Relaxed surfaces of W3Ta2Ge2Si8 (P4/nmm)

Miller indices refer to the conventional cell with roughly a = 3.2 Å, c = 40.1 Å. A slab's termination, or an adsorbate's site, needn't be the most stable one. Unless it was free, the lattice is the bulk crystal's, which may come from another functional.

A (001) slab (4 Ge, 16 Si, 4 Ta and 6 W atoms), relaxed in r2SCAN+rVV10 with the first 22 atoms held:
30
Lattice="3.2434 0 0 0 3.2434 0 0 0 53.5204" pbc="T T F"
Ta 2.433 2.433 12.94
Ge 0.811 0.811 14.359
Ge 2.433 2.433 15.827
Ta 0.811 0.811 17.257
Si 2.433 2.433 18.613
Si 0.811 0.811 19.926
W 2.433 2.433 21.239
Si 0.811 0.811 22.511
Si 2.433 2.433 23.835
W 0.811 0.811 25.123
Si 2.433 2.433 26.402
Si 0.811 0.811 27.723
W 2.433 2.433 29.007
Si 0.811 0.811 30.288
Si 2.433 2.433 31.61
W 0.811 0.811 32.891
Si 2.433 2.433 34.174
Si 0.811 0.811 35.495
W 2.433 2.433 36.775
Si 0.811 0.811 38.063
Si 2.433 2.433 39.387
W 0.811 0.811 40.659
Ge 2.433 2.433 7.567
Ta 0.811 0.811 8.894
Si 2.433 2.433 10.254
Si 0.811 0.811 11.55
Si 2.433 2.433 41.975
Si 0.811 0.811 43.298
Ta 2.433 2.433 44.621
Ge 0.811 0.811 46.031
